Relaxed structures from a DFT study of Mo on B's site in Al7BN8 (Cm)

They can include metastable forms and reference structures, such as a clean host or a free molecule. Learned potentials proposed many of the starting structures, and made any amorphous part.

A periodic cell (Al42B5MoN48, charge +3), relaxed in r2SCAN:
96
Lattice="9.7657 0 0.0055 4.8829 -9.1373 0.0027 -0.0177 0 -10.5579" pbc="T T T"
Al 4.999 -6.075 -10.552
Al 5.004 0 -10.551
N 12.901 -6.098 -10.538
Al 9.883 -3.064 -10.549
N 8.019 -3.041 -10.541
N 3.119 -0.001 -10.519
Al 7.348 -7.59 -9.775
Al 2.466 -1.55 -9.778
N 10.374 -7.585 -9.663
Al 12.248 -7.59 -9.694
Al 2.483 -4.625 -9.657
Al 7.366 -4.515 -9.654
N 5.49 -1.552 -9.666
Al 7.364 -1.551 -9.697
N 5.486 -7.637 -9.631
N 10.372 -4.594 -9.625
N 5.489 -4.544 -9.627
N 10.37 -1.502 -9.629
N 7.98 -7.571 -7.892
Al 9.979 -7.554 -7.891
Al 4.846 -7.522 -7.911
Al 4.944 -4.588 -7.865
Al 9.829 -4.55 -7.862
N 3.099 -1.57 -7.895
Al 5.097 -1.584 -7.893
Al 9.729 -1.616 -7.908
N 12.732 -7.502 -7.805
N 3.035 -4.746 -7.804
N 7.92 -4.394 -7.8
N 7.848 -1.638 -7.809
N 5.538 -6.108 -6.997
N 10.59 -6.059 -6.992
B 12.214 -6.083 -6.98
Al 7.361 -5.955 -6.956
Al 2.478 -3.185 -6.959
N 5.707 -3.078 -6.995
B 7.332 -3.056 -6.982
N 10.421 -3.03 -6.994
N 0.718 -0.001 -7.018
Mo 2.585 -0.002 -7.017
N 5.43 0 -6.989
Al 7.342 -0.001 -6.978
N 12.749 -6.097 -5.403
N 7.866 -3.043 -5.406
Al 4.875 -6.091 -5.27
N 8.011 -6.097 -5.255
N 3.129 -3.042 -5.258
Al 9.758 -3.048 -5.266
Al 9.894 -6.076 -5.239
Al 5.012 -3.062 -5.242
Al 0.034 -0.001 -5.157
N 3.038 -0.002 -5.209
Al 5.007 -0.001 -5.186
N 7.957 -0.001 -5.25
N 5.499 -7.596 -4.352
Al 2.498 -4.556 -4.356
N 5.502 -4.606 -4.359
Al 7.381 -4.583 -4.352
N 10.385 -4.533 -4.357
N 10.385 -7.612 -4.335
Al 12.261 -7.623 -4.338
N 5.503 -1.526 -4.338
Al 7.379 -1.517 -4.341
N 10.382 -1.541 -4.349
Al 7.36 -7.491 -4.245
Al 2.477 -1.649 -4.249
Al 4.949 -7.622 -2.554
Al 9.856 -7.592 -2.55
Al 4.964 -4.561 -2.579
Al 9.847 -4.577 -2.577
Al 4.973 -1.546 -2.553
Al 9.834 -1.516 -2.551
N 12.809 -7.744 -2.516
N 7.938 -7.476 -2.473
N 7.93 -4.696 -2.527
N 3.048 -4.445 -2.531
N 3.054 -1.666 -2.477
N 7.928 -1.397 -2.518
N 5.721 -6.09 -1.738
B 7.348 -6.061 -1.715
N 10.442 -6.079 -1.713
Al 12.278 -6.087 -1.704
B 2.465 -3.081 -1.719
N 5.559 -3.058 -1.715
Al 7.394 -3.053 -1.707
N 10.603 -3.047 -1.736
N 0.673 0 -1.713
Al 2.509 -0.002 -1.706
N 5.712 0 -1.741
B 7.343 -0.002 -1.729
N 7.876 -6.053 -0.139
N 2.993 -3.089 -0.142
N 7.874 -0.002 -0.132
Al 9.775 -6.073 -0.012
Al 4.892 -3.066 -0.014
Al 9.762 -0.001 -0.004

A periodic cell (Al42B5MoN48, charge +1, atomic moments summing to 1.8 μB), relaxed in r2SCAN:
96
Lattice="9.7657 0 0.0055 4.8829 -9.1373 0.0027 -0.0177 0 -10.5579" pbc="T T T"
Al 4.997 -6.08 -10.544
N 12.898 -6.094 -10.54
Al 9.881 -3.059 -10.54
N 8.016 -3.045 -10.543
N 3.116 -0.001 -10.508
Al 5.005 0 -10.545
Al 7.352 -7.577 -9.737
N 10.4 -7.586 -9.678
Al 12.265 -7.591 -9.68
Al 2.469 -1.563 -9.739
N 5.516 -1.552 -9.681
Al 7.381 -1.549 -9.683
N 5.48 -7.631 -9.634
Al 2.483 -4.623 -9.65
N 10.369 -4.597 -9.624
N 5.486 -4.542 -9.628
Al 7.366 -4.517 -9.647
N 10.363 -1.507 -9.63
N 8.027 -7.438 -7.968
N 3.144 -1.7 -7.97
Al 4.878 -7.584 -7.871
Al 9.928 -7.53 -7.911
Al 4.938 -4.596 -7.86
Al 9.822 -4.543 -7.855
Al 5.046 -1.607 -7.914
Al 9.76 -1.554 -7.867
N 12.728 -7.505 -7.803
N 3.03 -4.761 -7.8
N 7.914 -4.38 -7.796
N 7.843 -1.637 -7.806
N 5.532 -6.104 -6.998
N 10.597 -6.058 -6.995
B 12.214 -6.087 -6.991
Al 7.364 -5.976 -6.982
Al 2.481 -3.162 -6.985
N 5.713 -3.08 -6.998
B 7.331 -3.053 -6.993
N 10.415 -3.034 -6.994
N 0.625 0 -7.015
Mo 2.707 0.001 -7.026
N 5.37 0 -6.992
Al 7.319 -0.002 -6.975
N 12.754 -6.093 -5.397
N 7.87 -3.046 -5.4
Al 4.879 -6.097 -5.275
N 8.005 -6.103 -5.256
N 3.122 -3.035 -5.26
Al 9.761 -3.042 -5.271
Al 9.89 -6.083 -5.247
Al 5.008 -3.056 -5.249
Al 0.06 0 -5.226
Al 4.958 0 -5.157
N 7.948 -0.001 -5.246
N 3.066 -0.001 -5.064
N 5.499 -4.603 -4.361
Al 7.379 -4.59 -4.364
Al 2.497 -4.549 -4.368
N 10.382 -4.536 -4.359
N 5.483 -7.594 -4.343
N 10.403 -7.604 -4.33
Al 12.271 -7.626 -4.343
Al 7.357 -7.53 -4.257
Al 2.473 -1.609 -4.26
N 5.52 -1.534 -4.333
Al 7.387 -1.514 -4.346
N 10.365 -1.544 -4.341
Al 4.951 -7.625 -2.559
Al 9.85 -7.589 -2.557
Al 4.961 -4.565 -2.584
Al 9.843 -4.573 -2.581
Al 4.967 -1.55 -2.559
Al 9.835 -1.513 -2.556
N 12.808 -7.745 -2.508
N 7.932 -7.462 -2.465
N 7.928 -4.688 -2.534
N 3.046 -4.453 -2.537
N 3.048 -1.679 -2.468
N 7.928 -1.396 -2.511
N 5.713 -6.088 -1.736
B 7.352 -6.068 -1.711
N 10.438 -6.075 -1.714
Al 12.275 -6.09 -1.704
B 2.469 -3.074 -1.714
N 5.555 -3.062 -1.716
Al 7.392 -3.051 -1.707
N 10.595 -3.049 -1.732
N 0.676 0 -1.712
Al 2.514 -0.002 -1.696
N 5.706 0 -1.742
B 7.346 -0.002 -1.723
N 7.872 -6.048 -0.152
N 2.989 -3.093 -0.155
N 7.886 -0.002 -0.134
Al 9.773 -6.079 -0.009
Al 4.89 -3.06 -0.012
Al 0.01 -0.001 -0.001

A periodic cell (Al42B5MoN48, charge -1), relaxed in r2SCAN:
96
Lattice="9.7657 0 0.0055 4.8829 -9.1373 0.0027 -0.0177 0 -10.5579" pbc="T T T"
Al -0.005 -0.006 -10.555
Al 4.989 -6.082 -10.543
N 12.89 -6.094 -10.542
N 8.008 -3.055 -10.543
Al 9.873 -3.067 -10.537
N 3.11 -0.006 -10.515
Al 5.001 -0.005 -10.533
Al 7.344 -7.577 -9.723
N 10.416 -7.596 -9.68
Al 12.273 -7.596 -9.663
Al 2.463 -1.573 -9.725
N 5.533 -1.552 -9.683
Al 7.389 -1.554 -9.665
N 5.471 -7.631 -9.646
Al 2.478 -4.622 -9.642
N 10.361 -4.607 -9.627
N 5.479 -4.542 -9.631
Al 7.361 -4.529 -9.639
N 10.355 -1.518 -9.642
N 8.05 -7.32 -8.046
N 3.168 -1.831 -8.047
Al 9.885 -7.565 -7.901
Al 4.93 -4.582 -7.856
Al 9.814 -4.566 -7.851
Al 5.002 -1.585 -7.905
Al 4.924 -7.617 -7.85
N 12.763 -7.499 -7.808
N 3.024 -4.782 -7.798
N 7.908 -4.368 -7.794
N 7.878 -1.652 -7.81
Al 9.807 -1.532 -7.846
N 5.527 -6.09 -6.999
N 10.606 -6.08 -7.001
B 12.216 -6.109 -7.005
Al 7.361 -5.988 -7
Al 2.478 -3.163 -7.002
N 5.722 -3.069 -7.004
N 10.41 -3.058 -6.994
B 7.335 -3.043 -7.009
N 0.629 -0.005 -7.011
Mo 2.963 -0.007 -7.023
N 5.49 -0.006 -7.011
Al 7.364 -0.006 -6.976
N 12.754 -6.101 -5.392
N 7.871 -3.048 -5.395
Al 4.874 -6.1 -5.282
N 7.992 -6.103 -5.258
Al 9.88 -6.111 -5.262
N 3.109 -3.046 -5.26
Al 4.997 -3.04 -5.265
Al 9.757 -3.049 -5.277
Al 0.104 -0.005 -5.257
Al 4.881 -0.006 -5.215
N 7.979 -0.007 -5.234
N 3.045 -0.007 -4.917
Al 12.266 -7.644 -4.355
Al 2.487 -4.561 -4.379
N 5.49 -4.596 -4.368
Al 7.37 -4.589 -4.376
N 10.372 -4.554 -4.365
Al 7.382 -1.507 -4.356
N 5.466 -7.584 -4.334
N 10.403 -7.622 -4.342
Al 7.343 -7.543 -4.259
Al 2.459 -1.607 -4.261
N 10.348 -1.564 -4.331
N 5.52 -1.528 -4.344
Al 4.942 -7.628 -2.562
Al 9.839 -7.6 -2.577
Al 4.951 -4.565 -2.591
Al 9.834 -4.584 -2.588
Al 4.956 -1.55 -2.578
Al 9.827 -1.521 -2.558
N 12.8 -7.754 -2.505
N 7.92 -7.447 -2.455
N 7.919 -4.679 -2.542
N 3.037 -4.471 -2.545
N 3.037 -1.705 -2.458
N 7.92 -1.399 -2.506
N 5.698 -6.086 -1.738
B 7.351 -6.075 -1.71
N 10.427 -6.086 -1.717
Al 12.264 -6.101 -1.705
B 2.468 -3.077 -1.713
N 5.544 -3.063 -1.718
Al 7.38 -3.051 -1.705
N 10.582 -3.063 -1.733
N 0.67 -0.005 -1.717
Al 2.511 -0.007 -1.704
N 5.694 -0.005 -1.742
B 7.338 -0.008 -1.718
N 7.864 -6.046 -0.169
N 2.981 -3.105 -0.17
N 7.891 -0.007 -0.135
Al 9.766 -6.101 -0.001
Al 4.882 -3.048 -0.002

A periodic cell (Al42B5MoN48, charge -1, atomic moments summing to 1.6 μB), relaxed in r2SCAN:
96
Lattice="9.7657 0 0.0055 4.8829 -9.1373 0.0027 -0.0177 0 -10.5579" pbc="T T T"
Al 5 -6.088 -10.537
N 12.897 -6.096 -10.54
N 8.011 -3.06 -10.541
Al 9.877 -3.071 -10.542
N 3.124 -0.005 -10.539
Al 5.004 -0.006 -10.543
Al 7.363 -7.608 -9.669
N 10.418 -7.599 -9.684
Al 12.276 -7.596 -9.664
Al 2.467 -1.558 -9.739
N 5.542 -1.556 -9.698
Al 7.395 -1.554 -9.677
N 5.477 -7.635 -9.637
Al 2.482 -4.619 -9.644
N 10.362 -4.61 -9.626
N 5.477 -4.542 -9.628
Al 7.362 -4.535 -9.632
N 10.351 -1.523 -9.645
N 3.196 -1.9 -8.085
N 8.068 -7.288 -8.005
Al 4.919 -7.623 -7.851
Al 9.885 -7.547 -7.916
Al 4.931 -4.6 -7.854
Al 9.81 -4.572 -7.851
Al 5.041 -1.626 -7.928
Al 9.779 -1.548 -7.858
N 12.75 -7.511 -7.802
N 3.026 -4.802 -7.796
N 7.906 -4.36 -7.785
N 7.85 -1.645 -7.809
Mo 2.853 -0.124 -7.102
N 5.529 -6.102 -6.992
N 10.61 -6.08 -6.995
B 12.218 -6.111 -7.001
Al 7.368 -5.986 -6.976
Al 2.481 -3.189 -7.002
N 5.725 -3.087 -6.998
B 7.335 -3.051 -7.003
N 10.411 -3.061 -6.999
N 0.589 -0.028 -7.016
N 5.407 -0.012 -7.007
Al 7.33 -0.006 -6.973
N 12.756 -6.096 -5.388
N 7.875 -3.037 -5.391
Al 4.876 -6.095 -5.277
Al 9.886 -6.095 -5.255
N 3.112 -3.037 -5.264
Al 4.997 -3.041 -5.262
Al 9.763 -3.041 -5.277
Al 0.093 -0.001 -5.252
N 8.004 -6.076 -5.24
Al 4.882 -0.006 -5.181
N 7.961 0 -5.239
N 7.942 -9.096 -4.912
N 5.493 -4.591 -4.364
Al 7.375 -4.577 -4.364
Al 2.492 -4.549 -4.375
N 10.38 -4.542 -4.361
Al 7.384 -1.502 -4.351
N 5.465 -7.581 -4.336
N 10.408 -7.61 -4.34
Al 12.269 -7.633 -4.349
Al 7.349 -7.521 -4.262
Al 2.474 -1.572 -4.281
N 10.359 -1.551 -4.338
N 5.52 -1.53 -4.34
Al 4.947 -7.624 -2.561
Al 9.836 -7.592 -2.574
Al 4.953 -4.566 -2.588
Al 9.835 -4.578 -2.586
Al 4.952 -1.549 -2.574
Al 9.837 -1.517 -2.563
N 12.804 -7.749 -2.503
N 7.92 -7.428 -2.453
N 7.922 -4.672 -2.533
N 3.041 -4.47 -2.548
N 3.036 -1.699 -2.469
N 7.926 -1.397 -2.506
Al 7.4 -9.131 -1.715
N 5.7 -6.083 -1.734
B 7.353 -6.077 -1.697
N 10.43 -6.08 -1.714
Al 12.268 -6.095 -1.701
B 2.47 -3.072 -1.722
N 5.546 -3.061 -1.719
N 10.584 -3.058 -1.737
Al 7.383 -3.049 -1.702
N 0.675 -0.001 -1.72
N 5.701 -0.001 -1.749
B 7.345 -0.004 -1.722
N 7.858 -6.058 -0.151
N 2.976 -3.101 -0.184
N 7.897 -0.005 -0.137
Al 9.758 -6.101 -0.001
Al 4.876 -3.054 -0.008
Al 0.021 -0.004 0

A periodic cell (Al42B5MoN48, charge -1, atomic moments summing to 3.2 μB), relaxed in r2SCAN:
96
Lattice="9.7657 0 0.0055 4.8829 -9.1373 0.0027 -0.0177 0 -10.5579" pbc="T T T"
N 3.133 -0.006 -10.552
Al 5.01 -0.006 -10.551
Al 5.002 -6.082 -10.541
N 12.899 -6.093 -10.537
N 8.016 -3.058 -10.539
Al 9.885 -3.068 -10.538
Al 7.367 -7.603 -9.701
N 10.422 -7.598 -9.691
Al 12.275 -7.595 -9.672
N 5.538 -1.552 -9.694
Al 7.391 -1.555 -9.677
Al 2.484 -1.548 -9.708
N 5.475 -7.632 -9.643
Al 2.485 -4.615 -9.635
N 10.363 -4.609 -9.621
N 5.481 -4.54 -9.625
Al 7.367 -4.536 -9.632
N 10.357 -1.518 -9.639
N 8.088 -7.237 -8.063
N 3.205 -1.917 -8.071
Al 4.887 -7.596 -7.866
Al 9.899 -7.525 -7.923
Al 4.925 -4.59 -7.852
Al 5.016 -1.626 -7.926
Al 9.767 -1.552 -7.862
N 12.729 -7.513 -7.803
N 3.021 -4.803 -7.784
Al 9.809 -4.561 -7.848
N 7.904 -4.348 -7.781
N 7.843 -1.639 -7.808
Mo 2.698 -0.014 -7.115
N 5.529 -6.098 -6.997
N 10.608 -6.069 -6.99
B 12.215 -6.105 -6.999
Al 7.372 -5.983 -6.986
Al 2.489 -3.168 -6.989
N 5.724 -3.08 -6.993
N 10.411 -3.051 -6.995
B 7.331 -3.047 -7.002
N 0.539 -0.005 -7.022
N 5.365 -0.007 -7.003
Al 7.315 -0.007 -6.973
N 12.762 -6.108 -5.386
N 7.878 -3.043 -5.39
Al 4.883 -6.102 -5.277
Al 9.889 -6.095 -5.253
N 3.126 -3.063 -5.25
Al 5.005 -3.054 -5.255
Al 9.766 -3.046 -5.274
N 8.009 -6.086 -5.248
Al 0.07 -0.005 -5.243
Al 4.912 -0.006 -5.157
N 7.945 -0.006 -5.236
N 3.1 -0.003 -4.895
Al 2.499 -4.564 -4.369
N 5.503 -4.602 -4.362
Al 7.382 -4.586 -4.365
N 10.386 -4.545 -4.359
N 5.475 -7.594 -4.342
N 10.414 -7.606 -4.331
Al 12.271 -7.634 -4.342
Al 7.366 -7.55 -4.283
Al 2.483 -1.596 -4.289
N 10.359 -1.553 -4.341
N 5.531 -1.542 -4.333
Al 7.389 -1.516 -4.346
Al 4.956 -7.628 -2.563
Al 9.835 -7.591 -2.569
Al 4.958 -4.57 -2.587
Al 9.84 -4.579 -2.584
Al 4.951 -1.557 -2.571
Al 9.842 -1.521 -2.561
N 12.811 -7.752 -2.502
N 7.919 -7.432 -2.465
N 7.929 -4.674 -2.538
N 3.046 -4.476 -2.541
N 3.035 -1.718 -2.47
N 7.931 -1.4 -2.505
N 5.707 -0.005 -1.754
N 5.703 -6.087 -1.738
B 7.356 -6.079 -1.708
N 10.433 -6.082 -1.712
Al 12.271 -6.097 -1.699
B 2.473 -3.075 -1.712
N 5.55 -3.066 -1.715
Al 7.388 -3.054 -1.701
N 10.585 -3.061 -1.735
N 0.681 -0.005 -1.721
Al 2.523 -0.007 -1.727
B 7.352 -0.007 -1.724
N 7.859 -6.053 -0.172
N 2.975 -3.099 -0.177
N 7.898 -0.007 -0.138
Al 9.758 -6.096 -0.001
Al 4.874 -3.054 -0.004
Al 0.024 -0.006 -0.002

A periodic cell (Al42B5MoN48, charge -3), relaxed in r2SCAN:
96
Lattice="9.7657 0 0.0055 4.8829 -9.1373 0.0027 -0.0177 0 -10.5579" pbc="T T T"
N 7.959 -9.127 -10.487
N 7.978 -3.058 -10.524
Al 9.844 -3.045 -10.535
Al 4.967 -0.016 -10.525
Al 7.334 -7.552 -9.717
N 10.399 -7.599 -9.694
Al 12.261 -7.595 -9.725
Al 2.47 -4.614 -9.709
Al 2.443 -1.553 -9.683
N 5.505 -1.558 -9.661
N 5.463 -7.619 -9.642
N 10.349 -4.592 -9.645
N 5.473 -4.546 -9.624
Al 7.353 -4.538 -9.63
Al 7.363 -1.562 -9.633
N 10.334 -1.502 -9.626
N 8.027 -7.297 -8.042
N 3.144 -1.809 -8
Al 9.862 -7.558 -7.915
N 12.747 -7.512 -7.879
N 3.009 -4.761 -7.876
Al 4.912 -4.587 -7.851
Al 9.803 -4.561 -7.865
Al 4.981 -1.574 -7.883
Al 4.901 -7.6 -7.848
N 7.896 -4.359 -7.786
N 7.863 -1.646 -7.782
Al 9.79 -1.526 -7.833
B 12.21 -6.101 -7.078
N 5.487 -9.133 -7.009
Mo 7.834 -9.118 -7.005
N 10.36 -9.129 -6.995
Al 12.242 -9.108 -6.955
N 5.508 -6.084 -6.97
N 10.575 -6.072 -7.043
Al 7.341 -5.976 -6.977
Al 2.475 -3.186 -6.983
N 5.709 -3.064 -6.997
N 10.403 -3.057 -6.994
B 7.328 -3.031 -6.987
N 12.716 -6.1 -5.607
N 7.879 -3.036 -5.388
N 8.005 -6.1 -5.251
Al 9.908 -6.104 -5.268
Al 9.774 -3.057 -5.263
Al 4.988 -3.041 -5.251
Al 4.97 -9.134 -5.248
Al 9.798 -9.125 -5.183
N 12.848 -9.094 -5.204
Al 4.805 -6.096 -5.218
N 3.104 -3.088 -5.234
N 3.074 -0.014 -4.916
N 5.512 -4.574 -4.371
Al 7.378 -4.586 -4.359
N 10.391 -4.556 -4.362
N 5.493 -7.605 -4.348
N 10.427 -7.605 -4.335
Al 12.331 -7.499 -4.268
Al 2.553 -4.696 -4.292
N 10.347 -1.556 -4.329
N 5.517 -1.528 -4.332
Al 7.382 -1.482 -4.341
Al 7.355 -7.548 -4.248
Al 2.464 -1.622 -4.248
Al 4.835 -7.551 -2.596
Al 9.875 -7.606 -2.567
Al 4.842 -4.635 -2.617
Al 9.872 -4.567 -2.581
Al 4.927 -1.57 -2.564
Al 9.801 -1.488 -2.552
N 7.942 -4.69 -2.531
N 7.9 -1.47 -2.496
N 12.732 -7.964 -2.401
N 7.944 -7.44 -2.447
N 2.962 -4.238 -2.437
N 3.015 -1.62 -2.44
Al 12.346 -6.092 -1.906
N 5.522 -9.091 -1.722
Al 7.365 -9.096 -1.692
N 5.74 -6.083 -1.718
B 7.365 -6.066 -1.71
N 10.463 -6.081 -1.732
N 5.514 -3.104 -1.726
Al 7.354 -3.093 -1.701
B 2.452 -2.995 -1.683
N 10.54 -3.005 -1.711
N 5.655 -0.05 -1.715
B 7.319 -0.081 -1.687
N 7.885 -6.038 -0.162
N 12.9 -6.091 -0.063
N 2.966 -3.044 -0.128
N 7.873 -0.055 -0.093
Al 14.64 -9.13 0.006
Al 4.994 -6.077 0
Al 9.789 -6.093 -0.028
Al 4.865 -3.053 -0.006

A periodic cell (Al42B5MoN48, charge -3, atomic moments summing to 1.6 μB), relaxed in r2SCAN:
96
Lattice="9.7657 0 0.0055 4.8829 -9.1373 0.0027 -0.0177 0 -10.5579" pbc="T T T"
N 7.977 -9.128 -10.511
N 7.984 -3.057 -10.523
Al 9.854 -3.039 -10.529
Al 4.973 -0.014 -10.538
Al 7.337 -7.569 -9.731
N 10.41 -7.594 -9.714
Al 12.269 -7.594 -9.742
Al 2.471 -4.608 -9.701
N 5.506 -1.553 -9.663
N 5.459 -7.611 -9.644
N 10.346 -4.593 -9.644
N 5.475 -4.543 -9.625
Al 7.357 -4.541 -9.633
Al 7.366 -1.564 -9.633
Al 2.462 -1.518 -9.621
N 10.34 -1.499 -9.615
N 8.061 -7.229 -8.079
Al 4.873 -7.584 -7.858
Al 9.909 -7.514 -7.944
N 12.718 -7.517 -7.883
N 3.009 -4.768 -7.869
Al 4.91 -4.582 -7.851
Al 9.804 -4.543 -7.864
N 3.162 -1.838 -7.946
Al 4.979 -1.591 -7.892
N 7.898 -4.343 -7.784
N 7.849 -1.635 -7.774
Al 9.785 -1.52 -7.832
Mo 7.723 -8.994 -7.088
B 12.213 -6.092 -7.077
N 5.448 -9.11 -7.012
N 10.282 -9.117 -6.999
Al 12.213 -9.106 -6.952
N 5.509 -6.081 -6.975
N 10.579 -6.051 -7.038
Al 7.344 -5.952 -6.975
Al 2.482 -3.192 -6.956
N 5.714 -3.064 -6.99
B 7.33 -3.029 -6.984
N 10.404 -3.047 -6.987
N 12.718 -6.113 -5.608
N 7.88 -3.043 -5.385
N 8.008 -6.112 -5.254
Al 9.909 -6.101 -5.266
Al 9.774 -3.062 -5.258
Al 9.791 -9.13 -5.16
N 12.83 -9.099 -5.207
Al 4.809 -6.104 -5.218
N 3.113 -3.122 -5.211
Al 4.991 -3.058 -5.243
Al 0.076 -0.001 -5.245
N 3.079 -0.069 -4.923
N 5.499 -7.615 -4.352
N 5.52 -4.587 -4.368
Al 7.383 -4.599 -4.355
N 10.396 -4.56 -4.358
Al 7.367 -7.588 -4.271
N 10.421 -7.607 -4.334
Al 12.329 -7.5 -4.265
Al 2.56 -4.714 -4.274
Al 2.47 -1.646 -4.25
N 10.346 -1.561 -4.33
N 5.521 -1.538 -4.333
Al 7.385 -1.492 -4.337
Al 4.848 -7.559 -2.597
Al 9.871 -7.607 -2.565
Al 4.846 -4.635 -2.614
Al 9.874 -4.566 -2.579
Al 4.926 -1.576 -2.564
Al 9.806 -1.494 -2.55
N 7.942 -7.447 -2.459
N 7.944 -4.692 -2.533
N 7.905 -1.472 -2.495
N 12.741 -7.965 -2.402
N 2.968 -4.244 -2.416
N 3.016 -1.64 -2.436
Al 12.346 -6.094 -1.904
N 5.527 -9.098 -1.722
Al 7.371 -9.11 -1.704
N 5.738 -6.086 -1.724
B 7.364 -6.073 -1.72
N 10.464 -6.082 -1.735
N 5.518 -3.106 -1.721
Al 7.359 -3.096 -1.7
B 2.458 -2.993 -1.666
N 10.543 -3.009 -1.706
N 5.663 -0.054 -1.724
B 7.328 -0.084 -1.692
N 7.879 -6.044 -0.175
N 12.902 -6.085 -0.063
N 2.961 -3.028 -0.103
N 7.879 -0.058 -0.094
Al 4.884 -9.132 0.002
Al 4.996 -6.073 -0.005
Al 9.783 -6.088 -0.037
Al 4.858 -3.051 -0.004

A periodic cell (Al42B5MoN48, charge -2, atomic moments summing to 0.8 μB), relaxed in r2SCAN:
96
Lattice="9.7657 0 0.0055 4.8829 -9.1373 0.0027 -0.0177 0 -10.5579" pbc="T T T"
Al 4.852 -3.041 -10.552
Al 4.997 -6.082 -10.536
Al 9.735 -6.108 -10.549
N 12.894 -6.092 -10.537
N 8.011 -3.059 -10.539
Al 9.879 -3.069 -10.534
Al 5.001 -0.005 -10.532
Al 7.364 -7.613 -9.698
N 10.427 -7.6 -9.683
Al 12.278 -7.596 -9.654
Al 7.395 -1.554 -9.659
Al 2.479 -1.542 -9.711
N 5.545 -1.549 -9.688
N 5.477 -7.633 -9.649
Al 2.481 -4.612 -9.635
N 10.36 -4.611 -9.625
N 5.477 -4.538 -9.628
Al 7.363 -4.539 -9.632
N 10.358 -1.517 -9.648
N 8.073 -7.202 -8.088
N 3.191 -1.957 -8.104
Al 9.861 -7.577 -7.906
Al 4.926 -4.575 -7.851
Al 4.981 -1.579 -7.914
Al 4.939 -7.62 -7.849
N 12.775 -7.509 -7.803
N 3.022 -4.809 -7.79
Al 9.806 -4.58 -7.849
N 7.903 -4.345 -7.786
N 7.891 -1.647 -7.808
Al 9.82 -1.535 -7.847
Mo 2.966 -0.021 -7.076
N 5.528 -6.085 -6.994
N 10.609 -6.091 -7
B 12.218 -6.125 -7.008
Al 7.364 -5.974 -6.992
Al 2.48 -3.184 -7
N 5.726 -3.06 -7.005
N 10.41 -3.07 -6.992
B 7.335 -3.03 -7.011
N 0.614 -0.01 -7.006
N 5.498 -0.01 -7.007
Al 7.362 -0.01 -6.972
N 12.755 -6.11 -5.387
N 7.873 -3.038 -5.39
Al 4.873 -6.093 -5.28
Al 9.876 -6.117 -5.266
N 3.106 -3.061 -5.254
Al 9.757 -3.053 -5.277
Al 4.992 -3.027 -5.272
Al 0.112 -0.005 -5.252
N 7.991 -6.082 -5.248
Al 4.853 -0.004 -5.217
N 7.985 -0.005 -5.228
N 7.924 -9.136 -4.832
Al 12.262 -7.647 -4.352
Al 2.486 -4.571 -4.376
N 5.487 -4.585 -4.366
Al 7.368 -4.575 -4.373
N 10.372 -4.56 -4.363
Al 7.381 -1.502 -4.354
N 5.462 -7.576 -4.334
N 10.403 -7.621 -4.339
Al 7.345 -7.534 -4.264
Al 2.462 -1.607 -4.267
N 10.347 -1.57 -4.33
N 5.522 -1.524 -4.341
Al 4.941 -7.623 -2.564
Al 9.828 -7.599 -2.578
Al 4.946 -4.561 -2.589
Al 9.828 -4.585 -2.587
Al 4.946 -1.547 -2.58
Al 9.825 -1.524 -2.56
N 12.798 -7.752 -2.501
N 7.912 -7.422 -2.458
N 7.915 -4.667 -2.541
N 3.034 -4.481 -2.546
N 3.029 -1.725 -2.465
N 7.918 -1.399 -2.502
N 5.691 -6.081 -1.738
B 7.35 -6.072 -1.706
N 10.422 -6.087 -1.711
Al 12.26 -6.102 -1.697
B 2.466 -3.079 -1.711
N 5.539 -3.059 -1.714
N 10.575 -3.065 -1.735
Al 7.376 -3.048 -1.697
N 0.669 -0.004 -1.727
Al 2.513 -0.004 -1.741
N 5.698 -0.003 -1.745
B 7.339 -0.007 -1.715
N 7.853 -6.05 -0.176
N 2.97 -3.103 -0.184
N 7.899 -0.006 -0.136
Al 0.022 -0.005 0
N 3.142 -0.006 -0.013
